Relaxed structures from a DFT study of the aqueous equilibrium [Fe(H2O)6]²⁺ + C6H5O7³⁻ ⇌ [Fe(C6H5O7)(H2O)3]⁻ + 3 H2O; ligand, in any protonation state: citrate

They can include metastable forms and fragments. Learned potentials proposed many of the starting structures.

A dissolved species (6 C, 1 Fe, 11 H and 10 O atoms, charge -1, quintet), relaxed in B3LYP-D4 in a continuum of water:
28
pbc="F F F"
Fe 1.248 -0.848 -0.386
O 0.098 0.592 0.726
C -1.23 0.545 0.178
C -1.944 1.862 0.526
C -1.182 3.117 0.079
O -1.835 4.133 -0.254
O 0.093 3.057 0.108
C -1.968 -0.644 0.806
C -1.371 -2.049 0.658
O -0.161 -2.201 0.262
O -2.102 -3.01 0.971
C -1.154 0.361 -1.373
O -0.051 -0.07 -1.85
O -2.166 0.614 -2.051
H -2.957 1.869 0.107
H -2.04 1.918 1.623
H -2.998 -0.675 0.424
H -2.043 -0.459 1.891
O 2.674 0.712 -0.972
O 2.657 -1.382 1.195
O 2.27 -2.242 -1.696
H 2.95 -2.308 1.227
H 3.444 0.78 -0.384
H 3.02 -2.745 -1.339
H 0.386 1.547 0.562
H 2.278 1.599 -0.978
H 1.718 -2.894 -2.157
H 2.366 -1.176 2.098

A dissolved species (6 C, 1 Fe, 13 H and 11 O atoms, charge -1, quintet), relaxed in B3LYP-D4 in a continuum of water:
31
pbc="F F F"
Fe 1.3 -0.249 -1.363
O -0.091 -0.092 2.099
C -1.349 0.396 1.632
C -1.188 1.762 0.916
C -0.274 1.878 -0.299
O 0.929 1.44 -0.198
O -0.704 2.442 -1.334
C -2.068 -0.714 0.822
C -1.211 -1.341 -0.266
O -0.807 -0.563 -1.191
O -0.91 -2.561 -0.218
C -2.227 0.657 2.905
O -3.385 1.105 2.745
O -1.675 0.375 4.005
H -0.783 2.467 1.663
H -2.184 2.121 0.634
H -2.962 -0.28 0.349
H -2.394 -1.5 1.517
O 1.939 -1.045 0.616
O 1.186 -2.318 -2.009
O 0.743 0.944 -3.116
O 3.375 -0.069 -1.87
H -0.204 -0.14 3.075
H 1.223 -0.754 1.236
H 1.942 -2.014 0.656
H 0.448 -2.65 -1.432
H 1.957 -2.874 -1.818
H 0.207 1.649 -2.668
H 1.475 1.407 -3.553
H 4.022 -0.18 -1.155
H 3.67 0.704 -2.378

A dissolved species (6 C, 1 Fe, 9 H and 9 O atoms, charge -1, quintet), relaxed in B3LYP-D4 in a continuum of water:
25
pbc="F F F"
Fe 0.612 -1.428 0.802
O -0.523 0.384 0.742
C -0.384 0.822 -0.62
C -0.733 2.318 -0.696
C 0.055 3.193 0.289
O 0.328 4.371 -0.034
O 0.357 2.663 1.412
C -1.355 0.011 -1.492
C -1.319 -1.523 -1.462
O -0.683 -2.149 -0.531
O -1.96 -2.121 -2.341
C 1.09 0.587 -1.084
O 1.784 -0.236 -0.384
O 1.505 1.172 -2.094
H -0.6 2.688 -1.719
H -1.8 2.432 -0.44
H -2.381 0.284 -1.19
H -1.248 0.325 -2.54
O 2.047 -3.005 0.885
O 0.522 -1.481 2.892
H -0.163 1.165 1.279
H 1.919 -3.746 1.499
H 2.356 -3.396 0.052
H -0.206 -1.063 3.38
H 0.78 -2.268 3.397

A dissolved species (6 C, 1 Fe, 11 H and 10 O atoms, charge -1, quintet), relaxed in B3LYP-D4 in a continuum of water:
28
pbc="F F F"
Fe -0.534 0.837 1.201
O -0.319 -0.867 -0.102
C 0.48 -0.417 -1.21
C 1.105 -1.649 -1.887
C 1.903 -2.546 -0.931
O 1.483 -2.622 0.273
O 2.889 -3.176 -1.377
C -0.435 0.326 -2.193
C -1.223 1.543 -1.696
O -1.364 1.753 -0.438
O -1.74 2.277 -2.562
C 1.597 0.55 -0.698
O 1.425 1.073 0.454
O 2.568 0.78 -1.441
H 1.737 -1.342 -2.729
H 0.286 -2.264 -2.296
H -1.187 -0.393 -2.561
H 0.152 0.638 -3.068
O -0.55 2.615 2.444
O -2.5 0.35 2.022
O 0.363 -0.31 2.837
H 0.235 -1.61 0.299
H -0.216 3.433 2.042
H -1.387 2.858 2.869
H -2.632 0.477 2.976
H -2.828 -0.544 1.834
H -0.272 -0.763 3.415
H 0.966 -1.006 2.525

A dissolved species (6 C, 1 Fe, 15 H and 12 O atoms, charge -1, quintet), relaxed in B3LYP-D4 in a continuum of water:
34
pbc="F F F"
Fe -0.376 1.931 0.549
O 0.924 -1.157 -1.654
C 0.388 -2.287 -0.963
C -1.136 -2.069 -0.698
C -1.48 -0.588 -0.659
O -1.206 0.054 0.412
O -1.975 -0.053 -1.682
C 1.224 -2.602 0.303
C 1.05 -1.698 1.527
O 1.79 -0.656 1.622
O 0.221 -2.036 2.402
C 0.538 -3.514 -1.927
O 0.096 -4.621 -1.544
O 1.097 -3.267 -3.032
H -1.717 -2.525 -1.509
H -1.423 -2.548 0.247
H 2.281 -2.597 -0.002
H 0.959 -3.619 0.618
O -1.194 2.458 -1.422
O 1.472 1.153 -0.334
O -2.095 2.879 1.486
O 0.671 3.828 0.659
O 0.354 1.372 2.536
H -1.984 3.274 2.366
H 1.796 0.537 0.373
H -1.921 3.097 -1.385
H 1.409 3.919 0.034
H 0.964 0.592 2.387
H 1.233 -1.532 -2.51
H 0.883 2.049 2.985
H -1.614 1.58 -1.658
H 1.242 0.499 -1.032
H 0.126 4.622 0.536
H -2.598 3.526 0.968

A dissolved species (6 C, 1 Fe, 11 H and 10 O atoms, charge -1, quintet), relaxed in B3LYP-D4 in a continuum of water:
28
pbc="F F F"
Fe 0.31 0.591 1.286
O -1.105 -0.856 -3.211
C -0.613 -0.659 -1.889
C -1.824 -0.772 -0.905
C -2.257 0.512 -0.202
O -1.695 0.785 0.925
O -3.133 1.234 -0.713
C 0.445 -1.765 -1.609
C 1.232 -1.589 -0.316
O 0.573 -1.481 0.775
O 2.485 -1.518 -0.366
C 0.11 0.724 -1.87
O 0.575 1.153 -0.772
O 0.223 1.31 -2.968
H -2.667 -1.137 -1.503
H -1.597 -1.516 -0.136
H -0.09 -2.728 -1.569
H 1.145 -1.793 -2.455
O 2.515 0.592 1.403
O 0.486 2.665 1.992
O 0.142 0.044 3.382
H -0.715 -0.123 -3.731
H 2.864 0.446 2.297
H 2.768 -0.209 0.881
H -0.295 3.009 2.455
H 0.663 3.306 1.285
H -0.181 -0.853 3.563
H -0.363 0.628 3.969

A dissolved species (6 C, 1 Fe, 9 H and 9 O atoms, charge -1, quintet), relaxed in B3LYP-D4 in a continuum of water:
25
pbc="F F F"
Fe -0.297 1.077 -1.351
O 0.958 -0.174 -0.148
C 0.051 -0.727 0.82
C -0.721 -1.88 0.16
C -1.488 -1.644 -1.147
O -2.272 -2.535 -1.514
O -1.28 -0.581 -1.849
C 0.866 -1.255 2.013
C 1.818 -0.219 2.625
O 2.072 -0.281 3.849
O 2.328 0.636 1.824
C -0.936 0.39 1.291
O -1.036 1.421 0.533
O -1.579 0.224 2.338
H -1.427 -2.303 0.888
H 0.005 -2.679 -0.068
H 0.196 -1.653 2.784
H 1.491 -2.09 1.655
O -1.501 2.579 -2.267
O 1.379 1.974 -2.225
H 1.651 0.297 0.421
H -1.357 2.821 -3.195
H -2.463 2.546 -2.144
H 1.314 2.545 -3.007
H 2.23 1.511 -2.286

A dissolved species (6 C, 1 Fe, 9 H and 9 O atoms, charge -1, quintet), relaxed in B3LYP-D4 in a continuum of water:
25
pbc="F F F"
Fe -0.272 -1.086 1.454
O 0.439 -0.601 -0.455
C -0.22 0.618 -0.825
C 0.407 1.814 -0.074
C 0.518 1.785 1.455
O 0.801 2.853 2.024
O 0.364 0.682 2.107
C -0.077 0.809 -2.345
C 1.365 0.678 -2.863
O 1.69 1.327 -3.883
O 2.143 -0.123 -2.243
C -1.711 0.467 -0.422
O -1.973 -0.441 0.445
O -2.551 1.232 -0.92
H -0.129 2.733 -0.348
H 1.441 1.942 -0.436
H -0.488 1.779 -2.647
H -0.664 0.028 -2.857
O 0.799 -2.889 1.467
O -1.349 -1.783 3.152
H 1.286 -0.618 -1.014
H 0.442 -3.682 1.899
H 1.239 -3.192 0.656
H -1.189 -2.677 3.496
H -2.311 -1.655 3.175

A dissolved species (6 C, 1 Fe, 11 H and 10 O atoms, charge -1, quintet), relaxed in B3LYP-D4 in a continuum of water:
28
pbc="F F F"
Fe 1.048 -1.04 0.514
O 0.093 0.275 -0.895
C -0.874 1.028 -0.142
C -1.928 1.577 -1.118
C -2.595 0.496 -1.981
O -3.784 0.658 -2.337
O -1.871 -0.501 -2.316
C -0.143 2.18 0.559
C 1.016 1.857 1.509
O 1.535 0.684 1.525
O 1.438 2.789 2.224
C -1.548 0.102 0.922
O -0.937 -0.98 1.216
O -2.616 0.475 1.441
H -1.422 2.273 -1.809
H -2.69 2.147 -0.575
H 0.276 2.838 -0.22
H -0.873 2.785 1.116
O 0.437 -2.776 -0.692
O 1.837 -2.358 2.049
O 2.99 -1.178 -0.462
H -0.47 -0.215 -1.575
H 1.084 -3.027 -1.371
H -0.388 -2.611 -1.178
H 2.171 -3.225 1.77
H 1.247 -2.537 2.798
H 3.202 -0.469 -1.091
H 3.766 -1.247 0.117

A dissolved species (6 C, 1 Fe, 13 H and 11 O atoms, charge -1, quintet), relaxed in B3LYP-D4 in a continuum of water:
31
pbc="F F F"
Fe -0.216 -0.468 -1.521
O -0.538 0.721 0.25
C -0.239 0.284 1.59
C 0.535 1.386 2.328
C 1.916 1.827 1.814
O 2.35 1.45 0.685
O 2.549 2.601 2.578
C 0.531 -1.05 1.602
C -0.168 -2.218 0.913
O -0.365 -2.131 -0.356
O -0.504 -3.218 1.576
C -1.629 0.12 2.292
O -1.66 -0.338 3.455
O -2.62 0.493 1.6
H 0.659 1.09 3.38
H -0.088 2.296 2.339
H 1.505 -0.903 1.117
H 0.717 -1.315 2.65
O -0.316 1.415 -2.636
O -2.408 -0.55 -1.839
O 1.892 -0.158 -1.308
O 0.056 -1.567 -3.369
H -1.51 0.902 0.313
H 0.173 2.146 -2.222
H 0.014 1.372 -3.548
H -2.728 -1.365 -2.26
H -2.913 -0.481 -1.011
H 2.369 0.208 -2.068
H 2.049 0.47 -0.539
H 0.965 -1.783 -3.633
H -0.377 -1.234 -4.172

A dissolved species (6 C, 1 Fe, 11 H and 10 O atoms, charge -1, quintet), relaxed in B3LYP-D4 in a continuum of water:
28
pbc="F F F"
Fe 0.959 -1.115 0.516
O 0.074 0.234 -0.906
C -0.871 1.026 -0.166
C -1.889 1.617 -1.156
C -2.587 0.565 -2.029
O -3.764 0.774 -2.4
O -1.898 -0.459 -2.358
C -0.104 2.15 0.544
C 1.027 1.782 1.512
O 1.505 0.593 1.528
O 1.468 2.695 2.239
C -1.594 0.131 0.891
O -1.028 -0.973 1.197
O -2.655 0.545 1.393
H -1.347 2.293 -1.838
H -2.636 2.217 -0.623
H 0.355 2.787 -0.231
H -0.816 2.787 1.087
O 0.309 -2.829 -0.689
O 1.642 -2.485 2.054
O 2.907 -1.303 -0.454
H -0.5 -0.232 -1.594
H 0.995 -3.185 -1.276
H -0.439 -2.613 -1.271
H 1.529 -2.199 2.974
H 2.547 -2.83 1.998
H 3.131 -0.59 -1.074
H 3.679 -1.384 0.13

A dissolved species (6 C, 1 Fe, 13 H and 11 O atoms, charge -1, quintet), relaxed in B3LYP-D4 in a continuum of water:
31
pbc="F F F"
Fe -1.686 -0.693 -0.415
O 0.847 0.564 1.827
C 1.847 0.844 0.845
C 2.264 -0.446 0.09
C 1.163 -1.031 -0.777
O 0.201 -1.627 -0.183
O 1.207 -0.869 -2.023
C 1.405 1.991 -0.086
C 0.152 1.833 -0.956
O -0.854 1.211 -0.473
O 0.145 2.395 -2.073
C 3.111 1.336 1.638
O 4.129 1.669 0.991
O 2.982 1.348 2.894
H 3.13 -0.209 -0.54
H 2.562 -1.193 0.841
H 1.213 2.876 0.545
H 2.243 2.249 -0.745
O -2.659 -2.643 -0.29
O -3.67 0.119 -0.746
O -1.422 -0.918 -2.572
O -1.664 -0.394 1.731
H -0.427 -0.986 -2.59
H -3.235 -2.794 0.477
H -4.318 -0.043 -0.041
H -1.726 -1.202 2.264
H 1.311 0.745 2.678
H -0.741 -0.05 1.861
H -3.694 1.076 -0.905
H -2.061 -3.407 -0.316
H -1.756 -1.748 -2.947

A dissolved species with 12 outer waters (6 C, 1 Fe, 35 H and 22 O atoms, charge -1, quintet), relaxed in B3LYP-D4 in a continuum of water:
64
pbc="F F F"
Fe 0.751 -0.329 -0.919
O -0.392 1.006 0.443
C -1.751 1.024 -0.028
C -2.432 2.319 0.455
C -1.695 3.599 0.06
O -2.335 4.621 -0.237
O -0.406 3.538 0.092
C -2.468 -0.193 0.564
C -1.805 -1.554 0.394
O -0.737 -1.68 -0.287
O -2.36 -2.53 0.961
C -1.769 0.956 -1.587
O -0.672 0.66 -2.161
O -2.845 1.173 -2.175
H -3.468 2.355 0.1
H -2.456 2.294 1.558
H -3.484 -0.264 0.147
H -2.59 -0.036 1.647
O 2.178 1.154 -1.38
O 2.23 -1.262 0.373
O 1.255 -1.678 -2.5
H 2.625 -2.04 -0.091
H 2.826 1.295 -0.654
H 2.028 -2.269 -2.465
H -0.092 1.962 0.365
H 1.841 2.05 -1.654
H 1.09 -1.367 -3.414
H 1.872 -1.611 1.243
O 2.36 2.053 3.094
H 2.883 1.699 2.341
H 1.965 2.894 2.762
O -0.53 -4.108 2.222
H -0.931 -4.632 2.931
H -1.273 -3.617 1.791
O 1.158 3.528 -2.104
H 0.56 3.672 -1.329
H 1.78 4.271 -2.089
O 3.709 0.952 0.904
H 4.672 0.848 0.913
H 3.333 0.042 0.805
O 1.113 4.368 2.21
H 1.706 5.064 1.89
H 0.556 4.129 1.432
O 2.889 -3.452 -1.112
H 3.587 -4.105 -0.955
H 2.032 -3.886 -0.854
O -2.879 0.219 -4.804
H -1.949 -0.034 -4.951
H -2.874 0.583 -3.887
O 0.38 -4.232 -0.466
H 0.235 -4.51 0.459
H -0.038 -3.339 -0.483
O -4.606 -2.246 2.505
H -3.801 -2.341 1.939
H -4.923 -3.151 2.635
O 0.033 -0.297 -4.582
H 0.536 0.362 -5.083
H -0.266 0.17 -3.762
O 1.291 -2.058 2.721
H 0.613 -2.763 2.617
H 0.802 -1.225 2.94
O 0.149 0.399 3.113
H 0.95 0.975 3.19
H -0.159 0.577 2.198

A dissolved species with 12 outer waters (6 C, 1 Fe, 35 H and 22 O atoms, charge -1, quintet), relaxed in B3LYP-D4 in a continuum of water:
64
pbc="F F F"
Fe 1.085 -1.11 -0.118
O 0.214 0.458 1.22
C -1.146 0.665 0.787
C -1.594 2.07 1.233
C -0.708 3.174 0.663
O -1.226 4.227 0.214
O 0.548 2.958 0.684
C -2.021 -0.405 1.449
C -1.558 -1.858 1.363
O -0.566 -2.181 0.624
O -2.2 -2.691 2.042
C -1.228 0.543 -0.765
O -0.234 0.008 -1.355
O -2.25 0.952 -1.345
H -2.642 2.237 0.966
H -1.514 2.114 2.332
H -3.036 -0.358 1.026
H -2.122 -0.168 2.519
O 2.722 0.142 -0.675
O 2.475 -2.097 1.201
O 1.448 -2.57 -1.65
H 2.742 -2.961 0.819
H 3.441 0.187 -0.027
H 2.031 -3.304 -1.361
H 0.657 1.345 1.072
H 2.546 1.079 -0.961
H 1.829 -2.186 -2.483
H 2.113 -2.308 2.106
O 2.688 -4.503 -0.138
H 1.79 -4.805 0.168
H 3.252 -5.288 -0.19
O -3.92 4.607 0.177
H -2.938 4.472 0.201
H -4.062 5.285 -0.501
O 0.215 0.303 -4.013
H 0.432 1.261 -4.05
H -0.046 0.168 -3.067
O 0.753 3.027 -3.71
H 1.328 2.947 -2.907
H 1.268 3.543 -4.349
O 0.129 -4.876 0.592
H -0.013 -5.066 1.541
H -0.146 -3.93 0.525
O -1.504 4.351 -2.639
H -0.719 3.904 -3.023
H -1.366 4.31 -1.672
O -0.569 -4.462 3.293
H -1.249 -3.878 2.869
H -1.011 -4.892 4.04
O 2.176 2.678 -1.405
H 1.57 2.924 -0.656
H 2.942 3.267 -1.327
O 1.495 -2.617 3.647
H 0.758 -3.267 3.585
H 1.07 -1.746 3.834
O 2.338 -1.372 -3.912
H 3.134 -0.856 -3.713
H 1.611 -0.7 -4.009
O -4.725 2.061 -0.715
H -3.852 1.642 -0.882
H -4.496 2.967 -0.41
O 0.424 -0.092 3.937
H 1.077 0.517 4.313
H 0.361 0.156 2.986
